Relaxed structures: Fd-3m Pd13Te3(111) on R-3m Bi(0001)

1 cell of Pd13Te3(111) on 4 of Bi(0001), with [01-1] along [1-210]; the film is strained by +0.4% and +0.4% in the plane and −0.1% along its normal. The learned potential PET-MAD placed the film on the substrate, for up to three pairs of terminations. DFT then relaxed up to 6 Å on each side of the interface, with the rest of the substrate held and the rest of the film rigid, and the same atoms of each slab alone.

The interface (24 Bi, 52 Pd and 12 Te atoms), relaxed in r2SCAN+rVV10:
88
Lattice="9.0474 0 0 -4.5237 7.8353 0 0 0 38.4" pbc="T T F"
Bi -0.006 2.616 6.851
Bi 4.518 2.616 6.851
Bi -2.268 6.534 6.851
Bi 2.256 6.534 6.851
Bi 4.516 0.007 8.451
Bi 9.04 0.007 8.451
Bi 2.254 3.924 8.451
Bi 6.778 3.924 8.451
Bi 2.259 1.305 10.998
Bi 6.783 1.305 10.998
Bi -0.003 5.223 10.998
Bi 4.521 5.223 10.998
Bi -0.014 2.612 12.629
Bi -2.249 6.532 12.595
Bi 2.232 6.541 12.617
Bi 4.508 2.621 12.657
Bi 6.599 3.897 15.127
Bi 4.301 6.154 15.233
Bi 4.275 0.029 15.254
Bi 1.383 1.158 15.32
Bi 0.843 4.631 15.847
Bi 7.005 0.943 16.545
Bi 4.174 3.319 17.273
Pd 2.686 5.871 17.385
Bi -1.88 6.071 17.389
Pd 0.7 2.55 17.527
Pd -4.153 7.614 17.715
Pd 6.976 3.334 18.015
Pd 4.792 0.047 18.077
Pd 0.356 5.007 18.732
Pd 4.87 5.204 19.149
Pd 7.255 0.822 19.227
Te 2.364 1.157 19.234
Pd 4.805 2.359 19.83
Te 2.461 6.169 20.033
Pd -1.796 6.462 20.125
Pd 0.27 2.456 20.198
Te -2.017 3.773 20.668
Pd 2.646 3.747 21.03
Pd 4.676 7.493 20.992
Pd 0.511 7.66 21.032
Pd 2.532 1.053 21.747
Pd 0.11 4.905 21.701
Pd 7.115 1.455 21.85
Pd 5.068 4.866 21.866
Pd 4.705 2.32 22.841
Pd 2.585 6.289 22.76
Pd 0.407 2.38 22.931
Pd -1.936 6.409 22.91
Pd -1.952 3.699 23.693
Te 2.572 3.701 23.695
Te -4.215 7.618 23.691
Te 0.309 7.619 23.693
Pd 7.094 0.96 24.518
Pd 0.42 5.069 24.518
Pd 4.726 5.072 24.517
Pd 2.571 1.088 24.605
Pd 0.127 2.481 25.613
Pd 4.999 2.509 25.613
Pd -1.935 6.11 25.613
Pd 2.572 6.311 25.766
Pd 2.568 3.575 26.356
Te -1.953 3.699 26.433
Pd -4.102 7.678 26.354
Pd 0.202 7.683 26.357
Te 2.573 1.091 27.363
Pd 7.092 1.111 27.372
Pd 0.289 4.997 27.372
Pd 4.852 5 27.37
Te 2.572 6.312 28.253
Pd 0.405 2.337 28.405
Pd 4.732 2.343 28.404
Pd -1.948 6.431 28.401
Pd 2.566 3.912 29.022
Pd 0.494 7.52 29.025
Pd 4.653 7.514 29.021
Pd -1.953 3.706 29.051
Pd 2.568 1.094 30.142
Pd 7.096 1.173 30.268
Pd 0.238 4.976 30.266
Pd 4.893 4.972 30.263
Pd 2.564 6.32 30.871
Te 0.277 2.424 31.027
Te 4.867 2.418 31.024
Te -1.962 6.283 31.022
Pd 2.571 3.64 31.617
Pd -4.163 7.663 31.616
Pd 0.24 7.658 31.618

The strained slab of Fd-3m Pd13Te3(111) alone (52 Pd and 12 Te atoms), relaxed in r2SCAN+rVV10:
64
Lattice="9.0474 0 0 -4.5237 7.8353 0 0 0 28" pbc="T T F"
Pd 2.513 6.219 7.003
Pd 2.506 3.489 7.783
Pd -4.174 7.59 7.781
Pd 0.144 7.587 7.762
Pd -2.016 3.611 7.911
Te 2.511 0.996 8.322
Pd 7.022 0.857 8.518
Pd 0.363 4.995 8.517
Pd 4.639 4.992 8.519
Pd 0.238 2.308 9.315
Pd 4.756 2.303 9.312
Pd -2.021 6.234 9.313
Te 2.501 6.224 9.474
Te -2.037 3.619 10.366
Pd 2.491 3.721 10.485
Pd 0.334 7.475 10.472
Pd 4.663 7.484 10.482
Pd 2.503 0.998 10.88
Pd 7.023 1.232 11.216
Pd 0.037 4.803 11.214
Pd 4.95 4.809 11.225
Pd 0.376 2.226 12.222
Pd 4.621 2.219 12.238
Pd 2.5 6.221 12.208
Pd -2.02 6.387 12.239
Pd -2.022 3.608 13.093
Te 2.501 3.61 13.095
Te -4.285 7.527 13.091
Te 0.239 7.528 13.093
Pd 7.023 0.869 13.918
Pd 0.349 4.978 13.918
Pd 4.655 4.981 13.917
Pd 2.5 0.998 14.005
Pd 0.057 2.39 15.013
Pd 4.928 2.418 15.013
Pd -2.006 6.019 15.013
Pd 2.501 6.221 15.166
Pd 2.497 3.484 15.756
Te -2.023 3.608 15.833
Pd -4.173 7.587 15.754
Pd 0.131 7.592 15.757
Te 2.502 1 16.763
Pd 7.021 1.02 16.772
Pd 0.218 4.906 16.772
Pd 4.781 4.909 16.77
Te 2.501 6.221 17.653
Pd 0.334 2.246 17.805
Pd 4.662 2.252 17.804
Pd -2.019 6.34 17.801
Pd 2.495 3.821 18.422
Pd 0.424 7.43 18.425
Pd 4.582 7.423 18.421
Pd -2.024 3.615 18.451
Pd 2.497 1.003 19.542
Pd 7.026 1.082 19.668
Pd 0.167 4.885 19.666
Pd 4.822 4.881 19.663
Pd 2.494 6.229 20.271
Te 0.206 2.333 20.427
Te 4.796 2.327 20.424
Te -2.032 6.192 20.422
Pd 2.501 3.549 21.017
Pd -4.233 7.572 21.016
Pd 0.17 7.567 21.018

The interface (24 Bi, 52 Pd and 12 Te atoms), relaxed in r2SCAN+rVV10:
88
Lattice="9.0474 0 0 -4.5237 7.8353 0 0 0 38.4" pbc="T T F"
Bi -0.006 2.616 7.01
Bi 4.518 2.616 7.01
Bi -2.268 6.534 7.01
Bi 2.256 6.534 7.01
Bi 4.516 0.007 8.61
Bi 9.04 0.007 8.61
Bi 2.254 3.924 8.61
Bi 6.778 3.924 8.61
Bi 2.259 1.305 11.157
Bi 6.783 1.305 11.157
Bi -0.003 5.223 11.157
Bi 4.521 5.223 11.157
Bi -0.04 2.634 12.823
Bi 4.5 2.627 12.768
Bi 2.22 6.543 12.822
Bi -2.309 6.558 12.811
Bi -4.503 7.806 14.923
Bi 4.572 0.104 15.095
Bi 2.363 3.783 15.099
Bi 6.713 3.867 15.09
Bi -0.005 5.238 16.592
Bi 2.057 1.149 16.934
Bi 6.948 1.251 16.898
Bi 4.42 5.413 16.894
Pd 4.52 0.174 17.929
Pd 2.294 3.785 17.935
Pd 6.57 3.889 17.907
Pd 4.449 7.814 18.335
Pd -0.112 2.784 18.881
Pd 2.023 6.377 18.887
Pd -2.112 6.454 18.884
Te 4.473 2.63 19.142
Pd 6.74 1.236 19.807
Pd 2.156 1.29 19.824
Pd 4.489 5.274 19.805
Te -0.062 5.18 19.96
Pd -2.249 3.923 20.816
Pd 2.159 3.95 20.821
Pd -0.065 7.704 20.82
Te 4.485 7.816 20.922
Pd -0.043 2.42 21.619
Pd 4.481 2.554 21.614
Pd -2.464 6.575 21.633
Pd 2.368 6.595 21.62
Pd -0.058 5.191 22.613
Pd 2.305 1.323 22.714
Pd 6.665 1.319 22.709
Pd 4.472 5.07 22.703
Te 2.213 3.88 23.527
Te 6.738 3.879 23.53
Te -0.047 7.798 23.529
Pd 4.475 7.796 23.529
Pd 4.475 2.574 24.441
Pd -0.045 2.7 24.353
Pd -2.2 6.427 24.354
Pd 2.101 6.428 24.354
Pd 2.047 1.152 25.449
Pd 6.919 1.181 25.449
Pd 4.46 5.386 25.449
Pd -0.049 5.185 25.602
Pd 4.478 0.088 26.192
Pd 2.322 3.813 26.19
Pd 6.627 3.82 26.192
Te 4.475 7.797 26.269
Pd -0.044 2.557 27.208
Te 4.478 2.574 27.213
Pd -2.324 6.503 27.21
Pd 2.229 6.503 27.211
Te -0.045 5.182 28.09
Pd 2.314 1.32 28.305
Pd 6.647 1.327 28.305
Pd 4.476 5.08 28.305
Pd 4.479 7.801 28.78
Pd -2.125 3.991 28.856
Pd 2.033 3.985 28.854
Pd -0.04 7.581 28.857
Pd 4.482 2.579 29.949
Pd -0.045 2.491 30.123
Pd -2.381 6.545 30.123
Pd 2.299 6.539 30.126
Pd -0.043 5.195 30.698
Te 2.223 1.282 30.972
Te 6.74 1.273 30.971
Te 4.488 5.183 30.971
Pd 4.482 7.802 31.448
Pd 4.479 0.006 31.453
Pd 2.248 3.876 31.451
Pd 6.723 3.868 31.454

The strained slab of Fd-3m Pd13Te3(111) alone (52 Pd and 12 Te atoms), relaxed in r2SCAN+rVV10:
64
Lattice="9.0474 0 0 -4.5237 7.8353 0 0 0 26.88" pbc="T T F"
Pd 2.321 3.811 6.843
Pd 4.451 0.108 6.854
Pd 6.593 3.819 6.855
Pd 4.45 7.805 6.932
Te 4.457 2.578 7.395
Pd -0.069 2.694 7.512
Pd -2.228 6.439 7.523
Pd 2.094 6.439 7.514
Te -0.069 5.19 8.154
Pd 2.196 1.273 8.34
Pd 4.459 5.189 8.34
Pd 6.726 1.269 8.352
Te 4.472 7.794 9.394
Pd -2.216 3.939 9.506
Pd 2.086 3.949 9.496
Pd -0.058 7.679 9.505
Pd 4.46 2.579 9.928
Pd -0.061 2.353 10.206
Pd -2.51 6.602 10.223
Pd 2.393 6.607 10.208
Pd -0.058 5.187 11.045
Pd 6.595 1.347 11.238
Pd 2.332 1.357 11.247
Pd 4.455 5.031 11.247
Te 2.197 3.886 12.084
Te 6.722 3.886 12.087
Te -0.064 7.805 12.085
Pd 4.458 7.803 12.085
Pd -0.061 2.707 12.91
Pd -2.217 6.434 12.911
Pd 2.085 6.435 12.911
Pd 4.459 2.581 12.998
Pd 2.031 1.159 14.005
Pd 6.902 1.188 14.005
Pd 4.443 5.393 14.006
Pd -0.065 5.192 14.159
Pd 4.462 0.095 14.749
Pd 2.305 3.82 14.746
Pd 6.611 3.827 14.748
Te 4.458 7.804 14.826
Pd -0.06 2.564 15.765
Te 4.461 2.581 15.77
Pd -2.34 6.51 15.767
Pd 2.213 6.51 15.768
Te -0.061 5.189 16.646
Pd 2.298 1.327 16.862
Pd 6.63 1.333 16.862
Pd 4.46 5.087 16.862
Pd 4.462 7.808 17.337
Pd -2.141 3.998 17.413
Pd 2.017 3.992 17.41
Pd -0.057 7.588 17.413
Pd 4.465 2.585 18.506
Pd -0.061 2.498 18.68
Pd 2.283 6.546 18.683
Pd -2.397 6.552 18.68
Pd -0.059 5.202 19.255
Te 2.206 1.288 19.528
Te 6.724 1.28 19.528
Te 4.472 5.19 19.527
Pd 4.462 0.013 20.009
Pd 2.232 3.882 20.008
Pd 6.707 3.874 20.01
Pd 4.466 7.809 20.004

The interface (24 Bi, 52 Pd and 12 Te atoms), relaxed in r2SCAN+rVV10:
88
Lattice="9.0474 0 0 -4.5237 7.8353 0 0 0 38.4" pbc="T T F"
Bi -0.006 2.616 6.899
Bi 4.518 2.616 6.899
Bi -2.268 6.534 6.899
Bi 2.256 6.534 6.899
Bi 4.516 0.007 8.499
Bi 9.04 0.007 8.499
Bi 2.254 3.924 8.499
Bi 6.778 3.924 8.499
Bi 2.259 1.305 11.046
Bi 6.783 1.305 11.046
Bi -0.003 5.223 11.046
Bi 4.521 5.223 11.046
Bi 4.499 2.623 12.65
Bi -0.031 2.611 12.694
Bi -2.289 6.543 12.691
Bi 2.243 6.553 12.691
Bi -2.256 3.916 14.915
Bi 2.284 3.906 14.91
Bi 0.002 7.834 14.913
Bi -4.473 7.788 15.168
Bi -0.006 5.229 16.552
Bi 2.388 1.402 16.741
Bi 6.644 1.386 16.72
Bi 4.504 5.043 16.762
Pd 9.018 0.006 17.989
Pd -2.213 3.962 17.992
Pd 2.149 3.973 17.986
Pd -0.03 7.79 17.992
Pd 4.501 2.639 18.935
Te 0 2.584 19.143
Te -2.26 6.523 19.107
Te 2.269 6.54 19.136
Pd 2.203 1.242 19.732
Pd 6.826 1.28 19.712
Pd 4.537 5.321 19.753
Pd 0.006 5.213 19.902
Pd 4.539 0.177 20.835
Pd 2.444 3.807 20.822
Pd 6.632 3.816 20.834
Pd 9.026 0.023 20.993
Te 4.536 2.601 21.664
Pd 0.022 2.742 21.706
Pd 2.173 6.439 21.701
Pd -2.155 6.467 21.668
Pd 2.304 1.298 22.598
Pd 6.793 1.298 22.579
Te 0.014 5.221 22.645
Pd 4.558 5.188 22.607
Pd -2.108 3.955 23.63
Pd 2.194 3.962 23.63
Pd 0.033 7.685 23.631
Te -4.484 7.812 23.553
Pd 4.564 2.588 24.22
Pd 0.055 2.388 24.373
Pd -2.404 6.592 24.373
Pd 2.468 6.621 24.373
Pd 0.04 5.201 25.381
Pd 2.412 1.345 25.469
Pd 6.716 1.349 25.469
Pd 4.563 5.072 25.467
Te -2.221 3.895 26.295
Te 2.301 3.895 26.292
Pd -4.484 7.811 26.293
Te 0.041 7.813 26.293
Pd 0.042 2.747 27.118
Pd -2.085 6.43 27.118
Pd 2.166 6.429 27.119
Pd 4.566 2.593 27.294
Pd 2.095 1.162 28.152
Pd 7.04 1.164 28.15
Pd 4.566 5.441 28.151
Pd 0.042 5.202 28.446
Pd 4.567 0.119 28.871
Pd 2.422 3.829 28.871
Pd 6.708 3.828 28.873
Te -4.482 7.809 29.066
Pd 0.045 2.596 30.023
Pd -2.211 6.511 30.025
Pd 2.303 6.511 30.023
Te 4.569 2.595 30.21
Pd 2.405 1.345 30.85
Pd 6.735 1.344 30.849
Pd 4.569 5.096 30.852
Te 0.044 5.2 30.984
Pd -2.107 3.964 31.509
Pd 2.197 3.967 31.508
Pd 0.046 7.682 31.508
Pd -4.475 7.822 31.553

The strained slab of Fd-3m Pd13Te3(111) alone (52 Pd and 12 Te atoms), relaxed in r2SCAN+rVV10:
64
Lattice="9.0474 0 0 -4.5237 7.8353 0 0 0 26.88" pbc="T T F"
Pd 2.253 3.925 6.838
Pd -0.002 0.006 6.862
Pd -2.23 3.948 6.859
Pd -0.004 7.799 6.859
Te 0.017 2.615 7.324
Te -2.262 6.535 7.322
Te 2.272 6.518 7.323
Pd 4.539 2.608 7.578
Pd 2.206 1.253 8.18
Pd 6.865 1.264 8.171
Pd 4.547 5.306 8.179
Pd 0.015 5.22 8.308
Pd 9.04 0.01 9.535
Pd 4.534 0.22 9.473
Pd 2.457 3.812 9.452
Pd 6.606 3.803 9.473
Pd 0.007 2.722 9.988
Pd -2.166 6.478 9.973
Pd 2.174 6.479 9.987
Te 4.522 2.618 10.198
Pd 2.235 1.284 11.08
Pd 6.824 1.29 11.072
Te 0.015 5.222 11.068
Pd 4.536 5.267 11.079
Te -4.507 7.832 12.031
Pd -2.131 3.975 12.108
Pd 2.171 3.983 12.108
Pd 0.01 7.705 12.11
Pd 4.54 2.609 12.698
Pd 0.032 2.408 12.852
Pd -2.428 6.613 12.851
Pd 2.444 6.642 12.851
Pd 2.388 1.365 13.947
Pd 6.693 1.369 13.947
Pd 4.539 5.093 13.945
Pd 0.016 5.221 13.859
Te -2.244 3.915 14.773
Te 2.278 3.916 14.77
Pd -4.508 7.832 14.771
Te 0.017 7.834 14.771
Pd 0.019 2.767 15.596
Pd 2.142 6.449 15.597
Pd -2.108 6.451 15.596
Pd 4.542 2.613 15.772
Pd 2.072 1.183 16.631
Pd 7.017 1.185 16.628
Pd 4.543 5.461 16.629
Pd 0.018 5.223 16.924
Pd 4.544 0.14 17.349
Pd 2.399 3.849 17.349
Pd 6.685 3.848 17.351
Te -4.505 7.829 17.544
Pd 0.022 2.617 18.501
Pd -2.235 6.531 18.503
Pd 2.28 6.531 18.502
Te 4.545 2.616 18.688
Pd 2.382 1.365 19.328
Pd 6.712 1.364 19.327
Pd 4.546 5.117 19.33
Te 0.02 5.221 19.462
Pd 0.025 0.007 20.031
Pd -2.131 3.985 19.987
Pd 2.173 3.987 19.987
Pd 0.023 7.702 19.986
